Relaxed surfaces of Al5Mn4Sn (P4/nmm)

Miller indices refer to the conventional cell with roughly a = 3.9 Å, c = 20.4 Å. A slab's termination, or an adsorbate's site, needn't be the most stable one. Unless it was free, the lattice is the bulk crystal's, which may come from another functional.

A (001) slab (10 Al, 8 Mn and 2 Sn atoms), relaxed in r2SCAN:
20
Lattice="3.928 0 0 0 3.928 0 0 0 32.9411" pbc="T T F"
Sn 1.964 0 7.146
Al 0 0 9.288
Al 1.964 1.964 9.288
Mn 1.964 0 11.069
Mn 0 1.964 11.098
Al 0 0 12.877
Al 1.964 1.964 12.877
Mn 1.964 0 14.687
Mn 0 1.964 14.654
Al 0 0 16.471
Al 1.964 1.964 16.471
Mn 1.964 0 18.287
Mn 0 1.964 18.255
Al 0 0 20.065
Al 1.964 1.964 20.065
Mn 1.964 0 21.844
Mn 0 1.964 21.872
Al 0 0 23.653
Al 1.964 1.964 23.653
Sn 0 1.964 25.794

A (101) slab (30 Al, 24 Mn and 6 Sn atoms), relaxed in r2SCAN:
60
Lattice="3.928 0 0 0 20.8779 0 0 0 26.6141" pbc="T T F"
Al 0 13.201 7.203
Mn 1.964 14.882 7.491
Al 0 16.598 7.77
Mn 1.964 18.362 8.053
Al 0 20.124 8.437
Mn 1.964 1.028 8.72
Sn 0 10.685 8.772
Al 0 2.773 9.101
Al 1.964 12.807 9.101
Mn 1.964 4.506 9.432
Mn 0 14.563 9.483
Al 0 6.259 9.803
Al 1.964 16.277 9.753
Mn 0 18.003 10.047
Sn 1.964 8.291 10.089
Al 1.964 19.754 10.363
Mn 0 0.645 10.703
Al 1.964 2.392 11.041
Al 0 12.425 11.024
Mn 0 4.169 11.399
Mn 1.964 14.161 11.404
Al 1.964 5.889 11.734
Al 0 15.926 11.71
Mn 1.964 17.656 12.034
Al 0 19.392 12.323
Sn 0 9.852 12.469
Mn 1.964 0.255 12.655
Al 0 2.007 12.971
Al 1.964 12.025 12.954
Mn 1.964 3.756 13.332
Mn 0 13.796 13.282
Al 1.964 15.545 13.642
Al 0 5.527 13.661
Mn 0 17.297 13.958
Sn 1.964 7.701 14.146
Al 1.964 19.038 14.291
Mn 0 20.775 14.58
Al 1.964 1.626 14.903
Al 0 11.663 14.88
Mn 0 3.391 15.211
Mn 1.964 13.384 15.216
Al 1.964 5.127 15.59
Al 0 15.161 15.573
Mn 1.964 16.907 15.91
Al 0 18.677 16.25
Sn 0 9.262 16.525
Mn 1.964 20.427 16.566
Al 1.964 11.294 16.811
Al 0 1.276 16.861
Mn 1.964 2.989 17.131
Mn 0 13.047 17.182
Al 0 4.745 17.513
Al 1.964 14.78 17.513
Sn 1.964 6.866 17.842
Mn 0 16.524 17.893
Al 1.964 18.307 18.176
Mn 0 20.068 18.561
Al 1.964 0.953 18.844
Mn 0 2.669 19.123
Al 1.964 4.35 19.411

A (113) slab (50 Al, 40 Mn and 10 Sn atoms), relaxed in r2SCAN:
100
Lattice="5.555 0 0 2.7775 22.1334 0 0 0 27.2728" pbc="T T F"
Al 2.78 15.808 7.157
Al 5.552 15.808 7.157
Mn 4.166 13.609 7.705
Mn 6.944 13.631 7.703
Mn 4.166 21.254 7.937
Mn 6.944 21.268 7.936
Al 2.783 11.484 8.291
Al 5.55 11.484 8.291
Al 2.777 19.022 8.384
Al 5.555 19.022 8.384
Al 2.784 4.42 8.478
Al 5.549 4.42 8.478
Sn 4.166 6.957 8.543
Sn 1.389 8.998 8.667
Mn 1.389 2.242 9.037
Mn 4.166 2.256 9.101
Mn 4.166 16.886 9.069
Mn 6.944 16.892 9.069
Al 2.781 14.714 9.71
Al 5.551 14.714 9.71
Al 2.772 0.18 9.923
Al 5.56 0.18 9.923
Mn 4.166 12.506 10.347
Mn 6.944 12.538 10.342
Sn 1.389 6.021 10.482
Mn 4.166 20.115 10.5
Mn 6.944 20.116 10.494
Al 2.768 10.317 10.854
Al 5.565 10.317 10.854
Al 2.777 17.954 11.047
Al 5.556 17.954 11.047
Al 2.775 3.418 11.084
Al 5.557 3.418 11.084
Sn 4.166 7.791 11.424
Mn 4.166 15.8 11.686
Mn 6.944 15.792 11.681
Mn 4.166 1.298 11.847
Mn 1.389 1.343 11.874
Al 2.777 13.625 12.285
Al 5.556 13.625 12.285
Al 2.779 21.264 12.452
Al 5.553 21.264 12.452
Mn 4.166 11.427 12.855
Mn 6.944 11.402 12.855
Mn 4.166 19.079 13.03
Mn 6.944 19.078 13.028
Sn 4.166 5.028 13.101
Al 2.762 9.216 13.488
Al 5.57 9.216 13.488
Al 2.776 16.905 13.637
Al 5.557 16.905 13.637
Al 2.793 2.461 13.786
Al 5.54 2.461 13.786
Sn 1.389 6.649 14.173
Mn 4.166 14.732 14.243
Mn 6.944 14.732 14.245
Mn 1.389 0.251 14.419
Mn 4.166 0.276 14.418
Al 2.779 12.547 14.822
Al 5.553 12.547 14.822
Al 2.777 20.185 14.989
Al 5.556 20.185 14.989
Mn 4.166 10.334 15.399
Mn 1.389 10.38 15.427
Mn 4.166 18.011 15.588
Mn 6.944 18.019 15.592
Sn 1.389 3.886 15.85
Al 2.779 8.26 16.19
Al 5.553 8.26 16.19
Al 2.777 15.857 16.226
Al 5.556 15.857 16.226
Al 2.787 1.36 16.419
Al 5.546 1.36 16.419
Sn 4.166 5.656 16.792
Mn 4.166 13.695 16.773
Mn 6.944 13.695 16.779
Mn 4.166 21.304 16.926
Mn 6.944 21.273 16.931
Al 2.783 11.497 17.35
Al 5.55 11.497 17.35
Al 2.781 19.097 17.564
Al 5.551 19.097 17.564
Mn 1.389 9.422 18.173
Mn 4.166 9.436 18.236
Mn 4.166 16.925 18.204
Mn 6.944 16.918 18.204
Sn 4.166 2.679 18.607
Sn 1.389 4.721 18.731
Al 2.771 7.258 18.795
Al 5.562 7.258 18.795
Al 2.777 14.789 18.89
Al 5.555 14.789 18.89
Al 2.772 0.193 18.983
Al 5.56 0.193 18.983
Mn 6.944 12.542 19.338
Mn 4.166 12.557 19.336
Mn 4.166 20.202 19.568
Mn 6.944 20.179 19.57
Al 2.78 18.002 20.116
Al 5.552 18.002 20.116

A (100) slab (30 Al, 24 Mn and 6 Sn atoms), relaxed in r2SCAN:
60
Lattice="3.928 0 0 0 20.505 0 0 0 24.0999" pbc="T T F"
Mn 0 1.779 7.035
Mn 0 18.706 7.041
Al 1.964 3.549 7.064
Mn 0 5.288 7.091
Al 1.964 6.985 7.093
Mn 0 15.184 7.101
Al 1.964 16.936 7.095
Al 1.964 20.494 7.093
Al 1.964 13.388 7.187
Sn 0 11.287 7.332
Al 0 7.049 9.035
Sn 1.964 9.2 8.987
Mn 1.964 1.776 9.064
Al 0 3.525 9.078
Mn 1.964 5.252 9.113
Al 0 13.475 9.122
Mn 1.964 15.196 9.125
Al 0 16.953 9.089
Mn 1.964 18.706 9.076
Al 0 20.5 9.057
Sn 0 11.149 10.849
Al 1.964 -0.002 11.049
Al 1.964 7.114 11.02
Mn 0 1.754 11.071
Al 1.964 3.524 11.062
Mn 0 5.347 11.069
Al 1.964 13.387 11.081
Mn 0 15.183 11.113
Al 1.964 16.968 11.081
Mn 0 18.738 11.075
Mn 1.964 1.769 13.025
Al 0 3.538 13.019
Mn 1.964 5.323 12.987
Al 0 7.119 13.019
Mn 1.964 15.16 13.031
Al 0 16.983 13.038
Mn 1.964 18.752 13.029
Al 0 0.003 13.051
Al 0 13.392 13.081
Sn 1.964 9.357 13.253
Al 1.964 0.006 15.043
Mn 0 1.801 15.025
Al 1.964 3.553 15.011
Mn 0 5.31 14.975
Al 1.964 7.031 14.978
Mn 0 15.254 14.987
Al 1.964 16.982 15.022
Mn 0 18.731 15.036
Sn 0 11.306 15.114
Al 1.964 13.458 15.065
Sn 1.964 9.219 16.767
Al 0 7.118 16.913
Al 0 0.012 17.008
Al 0 3.57 17.005
Mn 1.964 5.322 17
Al 0 13.521 17.007
Mn 1.964 15.218 17.01
Al 0 16.957 17.036
Mn 1.964 1.801 17.059
Mn 1.964 18.727 17.065

A (102) slab (30 Al, 24 Mn and 6 Sn atoms), relaxed in r2SCAN:
60
Lattice="3.928 0 0 0 21.9584 0 0 0 28.5643" pbc="T T F"
Al 0 12.724 7.119
Mn 1.964 14.321 7.733
Sn 0 10.017 8.134
Al 0 15.917 8.363
Al 1.964 11.941 8.907
Mn 1.964 17.571 8.983
Mn 0 13.544 9.633
Al 0 19.223 9.646
Al 1.964 15.208 10.236
Mn 1.964 20.899 10.259
Al 0 11.14 10.751
Mn 0 16.862 10.861
Al 0 0.566 10.961
Mn 1.964 12.814 11.452
Al 1.964 18.498 11.492
Mn 1.964 2.195 11.62
Sn 0 8.364 11.91
Al 0 14.49 12.087
Mn 0 20.147 12.152
Al 0 3.835 12.315
Al 1.964 10.429 12.608
Mn 1.964 16.118 12.731
Al 1.964 21.774 12.807
Sn 1.964 5.788 13.053
Mn 0 12.101 13.228
Al 0 17.759 13.352
Mn 0 1.459 13.477
Al 1.964 13.753 13.917
Mn 1.964 19.378 14.002
Al 1.964 3.082 14.122
Al 0 9.743 14.441
Mn 0 15.405 14.562
Al 0 21.03 14.646
Mn 1.964 11.365 15.086
Al 1.964 17.024 15.212
Mn 1.964 0.724 15.335
Sn 0 7.036 15.507
Al 0 13.009 15.756
Mn 0 18.665 15.832
Al 0 2.396 15.955
Al 1.964 8.989 16.247
Mn 1.964 14.636 16.411
Al 1.964 20.294 16.477
Sn 1.964 4.461 16.652
Mn 0 10.629 16.943
Mn 0 0.01 17.111
Al 0 16.285 17.072
Al 1.964 12.259 17.602
Mn 1.964 17.921 17.702
Al 1.964 1.685 17.812
Mn 0 13.884 18.304
Al 0 19.575 18.327
Al 1.964 15.56 18.917
Mn 1.964 21.239 18.931
Mn 0 17.212 19.58
Al 0 0.884 19.656
Al 1.964 18.866 20.2
Sn 1.964 2.808 20.429
Mn 0 20.462 20.831
Al 1.964 0.101 21.444

A (113) slab (50 Al, 40 Mn and 10 Sn atoms), relaxed in r2SCAN:
100
Lattice="5.555 0 0 2.7775 22.1334 0 0 0 27.0187" pbc="T T F"
Al 2.779 3.326 7.143
Al 5.554 3.326 7.143
Mn 4.167 15.863 7.637
Mn 6.944 15.884 7.631
Mn 1.389 1.149 7.7
Mn 4.166 1.155 7.706
Al 2.777 21.02 8.205
Al 5.556 21.02 8.204
Al 2.799 6.434 8.267
Al 5.535 6.436 8.268
Sn 4.164 8.989 8.32
Al 2.789 13.747 8.257
Al 5.545 13.747 8.256
Sn 6.946 11.237 8.555
Mn 4.167 18.769 8.761
Mn 6.944 18.773 8.756
Mn 1.389 4.436 9.054
Mn 4.167 4.417 9.066
Al 2.772 2.281 9.697
Al 5.561 2.281 9.697
Al 2.783 16.714 9.708
Al 5.55 16.714 9.709
Sn 1.39 8.25 10.098
Mn 1.388 0.051 10.267
Mn 4.166 0.052 10.265
Mn 4.167 14.588 10.372
Mn 6.944 14.6 10.361
Al 2.775 12.4 10.79
Al 5.559 12.4 10.79
Al 2.778 19.97 10.804
Al 5.555 19.97 10.804
Al 2.78 5.595 10.965
Al 5.552 5.595 10.965
Sn 4.168 9.881 11.255
Mn 4.166 17.862 11.6
Mn 6.944 17.86 11.593
Mn 4.166 3.407 11.664
Mn 1.388 3.454 11.687
Al 2.775 1.216 12.221
Al 5.557 1.216 12.221
Al 2.777 15.715 12.285
Al 5.556 15.715 12.285
Mn 4.167 13.489 12.833
Mn 6.944 13.467 12.825
Mn 4.166 21.136 12.79
Mn 6.944 21.135 12.792
Sn 4.166 7.153 12.952
Al 2.764 11.263 13.404
Al 5.569 11.262 13.404
Al 2.777 18.997 13.51
Al 5.555 18.997 13.51
Al 2.791 4.597 13.617
Al 5.541 4.597 13.616
Sn 1.389 8.707 14.068
Mn 1.388 2.371 14.187
Mn 4.166 2.393 14.195
Mn 4.167 16.858 14.231
Mn 6.944 16.858 14.228
Al 2.778 0.145 14.735
Al 5.554 0.145 14.735
Al 2.78 14.644 14.799
Al 5.553 14.644 14.799
Mn 4.167 12.406 15.333
Mn 6.944 12.453 15.356
Mn 4.166 20.132 15.42
Mn 6.944 20.134 15.427
Sn 1.387 5.979 15.766
Al 2.775 10.265 16.055
Al 5.558 10.265 16.055
Al 2.78 3.46 16.23
Al 5.551 3.46 16.23
Al 2.778 18.023 16.217
Al 5.555 18.024 16.217
Mn 1.388 1.271 16.648
Mn 4.166 1.259 16.66
Mn 4.167 15.809 16.753
Mn 6.944 15.808 16.755
Sn 4.165 7.608 16.926
Al 2.783 13.579 17.323
Al 5.549 13.579 17.323
Al 2.782 21.279 17.312
Al 5.55 21.279 17.312
Mn 4.166 11.423 17.966
Mn 6.943 11.443 17.954
Mn 4.166 19.225 18.259
Mn 6.944 19.221 18.265
Sn 4.164 4.623 18.464
Sn 1.391 6.871 18.702
Al 2.766 2.113 18.763
Al 5.565 2.114 18.763
Al 2.756 9.425 18.753
Al 5.576 9.424 18.752
Al 2.777 16.974 18.816
Al 5.556 16.974 18.816
Mn 4.166 14.712 19.32
Mn 6.944 14.705 19.314
Mn 4.166 22.131 19.383
Mn 6.943 22.11 19.389
Al 2.776 12.534 19.877
Al 5.556 12.534 19.877

A (113) slab (50 Al, 40 Mn and 10 Sn atoms, net moment 0.5 μB), relaxed in r2SCAN with the first 37 atoms held:
100
Lattice="5.555 0 0 2.7775 22.1334 0 0 0 26.665" pbc="T T F"
Al 2.777 17.951 11.063
Al 5.555 17.951 11.063
Al 2.777 3.485 11.181
Al 5.555 3.485 11.181
Sn 4.166 7.738 11.41
Mn 4.166 15.765 11.674
Mn 6.944 15.76 11.672
Mn 1.389 1.333 11.805
Mn 4.166 1.303 11.793
Al 2.777 13.583 12.286
Al 5.555 13.583 12.286
Al 2.777 21.273 12.413
Al 5.555 21.273 12.413
Mn 4.166 11.42 12.906
Mn 6.944 11.39 12.894
Mn 4.166 19.096 13.028
Mn 6.944 19.091 13.026
Sn 4.166 4.984 13.289
Al 2.777 9.238 13.519
Al 5.555 9.238 13.519
Al 2.777 16.905 13.636
Al 5.555 16.905 13.636
Al 2.777 2.439 13.754
Al 5.555 2.439 13.754
Sn 1.389 6.693 13.984
Mn 4.166 14.714 14.245
Mn 6.944 14.719 14.247
Mn 1.389 0.257 14.366
Mn 4.166 0.287 14.379
Al 2.777 12.537 14.859
Al 5.555 12.537 14.859
Al 2.777 20.228 14.987
Al 5.555 20.228 14.987
Mn 4.166 10.344 15.467
Mn 1.389 10.374 15.48
Mn 4.166 18.046 15.599
Mn 6.944 18.05 15.601
Al 2.781 15.765 7.169
Al 5.552 15.765 7.17
Al 2.782 1.251 7.312
Al 5.552 1.251 7.312
Mn 4.167 13.555 7.697
Mn 6.944 13.576 7.696
Mn 4.167 21.196 7.856
Mn 6.944 21.198 7.862
Al 2.784 11.44 8.32
Al 5.549 11.44 8.32
Al 2.777 18.954 8.375
Al 5.556 18.954 8.376
Al 2.79 4.37 8.494
Al 5.544 4.37 8.493
Sn 4.168 6.905 8.484
Sn 1.389 8.965 8.725
Mn 4.167 16.836 9.089
Mn 6.944 16.84 9.089
Mn 1.389 2.343 9.224
Mn 4.167 2.338 9.247
Al 2.781 14.657 9.706
Al 5.552 14.657 9.707
Al 2.774 0.184 9.848
Al 5.559 0.184 9.848
Sn 1.389 6.108 10.423
Mn 4.166 12.473 10.367
Mn 6.944 12.499 10.359
Mn 4.166 20.121 10.462
Mn 6.944 20.116 10.454
Al 2.775 10.301 10.897
Al 5.557 10.302 10.897
Sn 1.396 3.9 15.815
Al 2.773 8.214 16.154
Al 5.556 8.214 16.153
Al 2.778 15.882 16.262
Al 5.555 15.882 16.262
Al 2.787 1.382 16.387
Al 5.548 1.382 16.386
Sn 4.162 5.642 16.758
Mn 4.166 13.695 16.782
Mn 6.943 13.697 16.787
Mn 4.167 21.349 16.892
Mn 6.944 21.325 16.897
Al 2.778 11.508 17.404
Al 5.553 11.507 17.405
Al 2.784 19.178 17.53
Al 5.548 19.178 17.53
Mn 1.386 9.384 18.139
Mn 4.163 9.4 18.198
Mn 6.944 17.046 18.345
Mn 4.166 17.051 18.336
Sn 4.167 2.655 18.594
Sn 1.364 4.675 18.71
Al 2.76 7.222 18.765
Al 5.558 7.229 18.77
Al 2.778 14.788 18.864
Al 5.554 14.788 18.863
Al 2.774 0.143 18.971
Al 5.559 0.143 18.971
Mn 4.166 12.575 19.373
Mn 6.943 12.564 19.375
Mn 4.166 20.149 19.561
Mn 6.944 20.121 19.562

A (112) slab (40 Al, 32 Mn and 8 Sn atoms, net moment 0.3 μB), relaxed in r2SCAN with the first 28 atoms held:
80
Lattice="5.555 0 0 0 21.2442 0 0 0 24.2603" pbc="T T F"
Sn 4.166 7.917 10.108
Sn 1.389 9.696 10.59
Al 0 15.604 10.752
Al 2.777 15.604 10.752
Mn 1.389 21.166 10.82
Mn 4.166 21.161 10.819
Al 0 5.446 10.878
Al 2.777 5.446 10.878
Mn 1.389 13.532 11.63
Mn 4.166 13.501 11.621
Al 0 19.065 11.69
Al 2.777 19.065 11.69
Mn 1.389 3.355 11.75
Mn 4.166 3.386 11.759
Al 0 11.44 12.502
Al 2.777 11.44 12.502
Al 0 1.283 12.628
Al 2.777 1.283 12.628
Mn 1.389 16.964 12.559
Mn 4.166 16.969 12.561
Sn 1.389 7.19 12.789
Sn 4.166 8.97 13.271
Al 0 14.878 13.433
Al 2.777 14.878 13.433
Mn 1.389 20.435 13.5
Mn 4.166 20.44 13.501
Al 0 4.72 13.559
Al 2.777 4.72 13.559
Al 0.031 13.063 7.161
Al 2.746 13.063 7.161
Mn 1.389 18.455 7.204
Mn 4.166 18.453 7.2
Al 0.01 2.772 7.291
Al 2.767 2.772 7.291
Sn 1.389 8.579 7.827
Sn 4.166 10.604 7.788
Mn 1.389 0.618 8.024
Mn 4.166 0.616 8.007
Al 0.001 16.31 7.96
Al 2.776 16.31 7.96
Al 0.003 6.091 8.182
Al 2.775 6.091 8.182
Mn 4.166 14.323 8.93
Mn 4.166 4.078 9.036
Mn 1.389 14.302 8.95
Al 0 19.804 9.023
Al 2.778 19.804 9.023
Mn 1.389 4.101 9.093
Al 2.785 12.199 9.793
Al 5.548 12.199 9.793
Al 2.781 1.995 9.917
Al 5.552 1.995 9.917
Mn 1.389 17.676 9.902
Mn 4.166 17.677 9.903
Mn 1.389 12.797 14.268
Mn 4.166 12.828 14.294
Mn 1.389 2.635 14.377
Mn 4.166 2.61 14.387
Al 0 18.354 14.394
Al 2.778 18.354 14.394
Al 2.778 10.727 15.24
Al 5.554 10.727 15.24
Mn 1.389 16.238 15.242
Mn 4.166 16.244 15.243
Al 0.007 0.536 15.297
Al 2.77 0.536 15.297
Sn 4.166 6.264 15.595
Sn 1.389 8.217 15.561
Al 0.007 14.247 16.214
Al 2.77 14.247 16.214
Al 0.005 3.825 16.311
Al 2.772 3.825 16.311
Mn 1.389 19.721 16.31
Mn 4.166 19.722 16.319
Mn 1.389 12.124 17.003
Mn 4.166 12.131 16.994
Al 0.001 17.546 17.022
Al 2.777 17.546 17.022
Mn 1.389 1.797 17.174
Mn 4.166 1.762 17.178

A (112) slab (40 Al, 32 Mn and 8 Sn atoms, net moment 0.2 μB), relaxed in r2SCAN with the first 34 atoms held:
80
Lattice="5.555 0 0 0 21.2442 0 0 0 25.1409" pbc="T T F"
Al 0 11.44 10.701
Al 2.777 11.44 10.701
Al 0 1.283 10.827
Al 2.777 1.283 10.827
Mn 1.389 16.964 10.759
Mn 4.166 16.969 10.761
Sn 1.389 7.19 10.989
Sn 4.166 8.97 11.471
Al 0 14.878 11.633
Al 2.777 14.878 11.633
Mn 1.389 20.435 11.699
Mn 4.166 20.44 11.701
Al 0 4.72 11.759
Al 2.777 4.72 11.759
Mn 1.389 12.774 12.502
Mn 4.166 12.806 12.51
Mn 4.166 2.628 12.631
Mn 1.389 2.66 12.639
Al 0 18.339 12.57
Al 2.777 18.339 12.57
Al 0 10.714 13.382
Al 2.777 10.714 13.382
Mn 1.389 16.243 13.441
Mn 4.166 16.238 13.44
Al 0 0.556 13.508
Al 2.777 0.556 13.508
Sn 4.166 6.464 13.67
Sn 1.389 8.244 14.152
Al 0 14.151 14.314
Al 2.777 14.151 14.314
Al 0 3.994 14.439
Al 2.777 3.994 14.439
Mn 1.389 19.714 14.382
Mn 4.166 19.709 14.38
Mn 4.166 14.345 7.097
Mn 1.389 14.379 7.093
Al 0 19.823 7.219
Al 2.778 19.823 7.219
Mn 1.389 17.659 7.944
Al 2.783 12.314 7.957
Al 5.549 12.314 7.957
Mn 4.166 17.661 7.958
Al 2.788 2.016 8.176
Al 5.544 2.016 8.176
Sn 4.166 7.868 8.714
Sn 1.389 9.879 8.689
Al 2.784 15.61 8.97
Al 5.549 15.61 8.97
Mn 1.389 21.194 8.971
Mn 4.166 21.194 8.973
Al 2.781 5.37 9.067
Al 5.551 5.37 9.067
Mn 1.389 3.344 9.895
Mn 1.389 13.546 9.875
Mn 4.166 13.525 9.886
Al 0 19.065 9.857
Al 2.777 19.065 9.857
Mn 4.166 3.37 9.955
Mn 1.389 12.086 15.217
Mn 4.166 12.062 15.165
Mn 1.389 1.873 15.284
Mn 4.166 1.9 15.27
Al 2.779 17.614 15.262
Al 5.554 17.614 15.262
Al 2.779 10.076 16.075
Al 5.554 10.076 16.075
Mn 1.389 15.53 16.23
Mn 4.166 15.529 16.213
Al 2.785 21.033 16.215
Al 5.547 21.033 16.215
Sn 1.389 5.603 16.419
Sn 4.166 7.582 16.422
Al 2.787 13.387 16.959
Al 5.545 13.387 16.959
Mn 1.389 18.939 17.121
Mn 4.166 18.937 17.113
Al 2.782 3.184 17.168
Al 5.551 3.184 17.168
Mn 1.389 1.129 18.032
Mn 4.166 1.163 18.028

A (111) slab (40 Al, 32 Mn and 8 Sn atoms), relaxed in r2SCAN:
80
Lattice="5.555 0 0 2.7775 20.6923 0 0 0 24.8075" pbc="T T F"
Mn 1.389 1.61 7.112
Mn 4.166 1.608 7.114
Mn 1.389 4.847 7.377
Mn 4.166 4.85 7.38
Al 2.739 13.352 7.393
Al 5.593 13.352 7.393
Al 2.778 16.78 7.829
Al 5.554 16.78 7.829
Al 2.779 20.271 8.14
Al 5.554 20.271 8.14
Sn 4.166 11.052 8.354
Sn 1.389 9.05 8.744
Al 2.775 3.116 8.787
Al 5.558 3.116 8.787
Al 2.767 6.44 8.945
Al 5.565 6.44 8.945
Mn 4.166 14.896 8.949
Mn 6.944 14.878 8.977
Mn 4.166 18.376 9.34
Mn 6.944 18.369 9.336
Mn 1.389 1.175 9.902
Mn 4.166 1.166 9.895
Al 2.788 12.895 10.124
Al 5.545 12.895 10.124
Mn 1.389 4.68 10.388
Mn 4.166 4.677 10.376
Sn 4.166 8.523 10.464
Al 2.784 16.471 10.571
Al 5.548 16.471 10.571
Al 2.778 19.925 10.99
Al 5.554 19.925 10.99
Sn 6.944 10.585 11.361
Al 2.78 2.732 11.508
Al 5.553 2.732 11.508
Mn 4.166 14.485 11.73
Mn 6.944 14.515 11.726
Al 2.785 6.284 11.897
Al 5.548 6.284 11.897
Mn 4.166 18.044 12.183
Mn 6.944 18.041 12.179
Mn 1.389 0.792 12.634
Mn 4.166 0.789 12.63
Al 2.785 12.549 12.917
Al 5.548 12.549 12.917
Mn 1.389 4.317 13.087
Mn 4.166 4.348 13.083
Al 2.78 16.101 13.305
Al 5.553 16.101 13.305
Sn 1.389 8.247 13.451
Al 2.777 19.6 13.823
Al 5.556 19.6 13.823
Al 2.784 2.361 14.242
Al 5.548 2.361 14.242
Sn 4.166 10.31 14.348
Mn 4.166 14.156 14.437
Mn 6.944 14.153 14.425
Al 2.788 5.937 14.689
Al 5.545 5.937 14.689
Mn 4.166 17.667 14.917
Mn 6.944 17.659 14.91
Mn 1.389 0.463 15.478
Mn 4.166 0.457 15.473
Mn 1.389 3.954 15.837
Mn 4.166 3.936 15.864
Al 2.767 12.393 15.869
Al 5.565 12.393 15.869
Al 2.775 15.718 16.026
Al 5.558 15.718 16.026
Sn 1.389 9.782 16.067
Sn 4.166 7.78 16.46
Al 2.776 19.254 16.673
Al 5.556 19.254 16.673
Al 2.778 2.053 16.984
Al 5.554 2.053 16.984
Al 2.739 5.481 17.42
Al 5.593 5.481 17.42
Mn 4.166 13.984 17.433
Mn 6.944 13.986 17.436
Mn 4.166 17.225 17.699
Mn 6.944 17.223 17.702

A (112) slab (40 Al, 32 Mn and 8 Sn atoms), relaxed in r2SCAN:
80
Lattice="5.555 0 0 0 21.2442 0 0 0 24.5213" pbc="T T F"
Al 0.003 16.641 7.235
Al 2.775 16.641 7.235
Mn 4.166 0.849 7.48
Mn 1.389 0.866 7.48
Sn 4.166 10.242 7.516
Al 0.038 6.12 7.569
Al 2.739 6.12 7.569
Mn 1.389 14.506 7.977
Mn 4.166 14.51 7.968
Al 0.002 19.923 8.134
Al 2.775 19.923 8.134
Mn 4.166 3.939 8.191
Mn 1.389 3.991 8.305
Al 2.795 12.405 8.785
Al 5.537 12.405 8.785
Mn 1.389 17.876 9.038
Mn 4.166 17.88 9.031
Al 2.784 2.034 9.383
Al 5.549 2.034 9.383
Sn 4.166 7.795 9.38
Sn 1.389 9.894 9.42
Al 0.001 15.778 9.88
Al 2.777 15.778 9.88
Mn 1.389 21.18 10.149
Al 0.005 5.355 10.209
Al 2.773 5.355 10.209
Mn 4.166 21.172 10.154
Mn 1.389 13.613 10.689
Mn 4.166 13.651 10.706
Al 0.001 19.102 10.91
Al 2.777 19.102 10.91
Mn 1.389 3.326 11.18
Mn 4.166 3.373 11.186
Al 2.783 11.521 11.512
Al 5.549 11.521 11.512
Mn 4.166 17.025 11.747
Mn 1.389 17.042 11.752
Al 2.783 1.23 11.997
Al 5.549 1.23 11.997
Sn 4.166 9.092 12.223
Sn 1.389 7.07 12.306
Al 0.006 14.934 12.529
Al 2.772 14.934 12.529
Mn 1.389 20.382 12.778
Mn 4.166 20.365 12.774
Al 0.006 4.641 13.017
Al 2.771 4.641 13.017
Mn 1.389 12.792 13.341
Mn 4.166 12.838 13.347
Al 2.778 18.305 13.615
Al 5.554 18.305 13.615
Mn 1.389 2.511 13.821
Mn 4.166 2.55 13.837
Al 2.782 10.812 14.32
Al 5.55 10.812 14.32
Mn 1.389 16.235 14.372
Mn 4.166 16.228 14.377
Al 2.778 0.385 14.645
Al 5.554 0.385 14.645
Sn 4.166 6.266 15.108
Sn 1.389 8.372 15.148
Al 0.006 14.13 15.143
Al 2.771 14.13 15.143
Mn 1.389 19.527 15.494
Mn 4.166 19.531 15.487
Al 0.018 3.756 15.743
Al 2.76 3.756 15.743
Mn 4.166 12.175 16.224
Mn 1.389 12.227 16.338
Al 2.78 17.484 16.392
Al 5.553 17.484 16.392
Mn 4.166 1.654 16.549
Mn 1.389 1.651 16.558
Sn 1.389 5.924 17.01
Al 2.816 10.046 16.959
Al 5.517 10.046 16.959
Mn 1.389 15.315 17.046
Mn 4.166 15.297 17.047
Al 2.78 20.765 17.291
Al 5.552 20.765 17.291
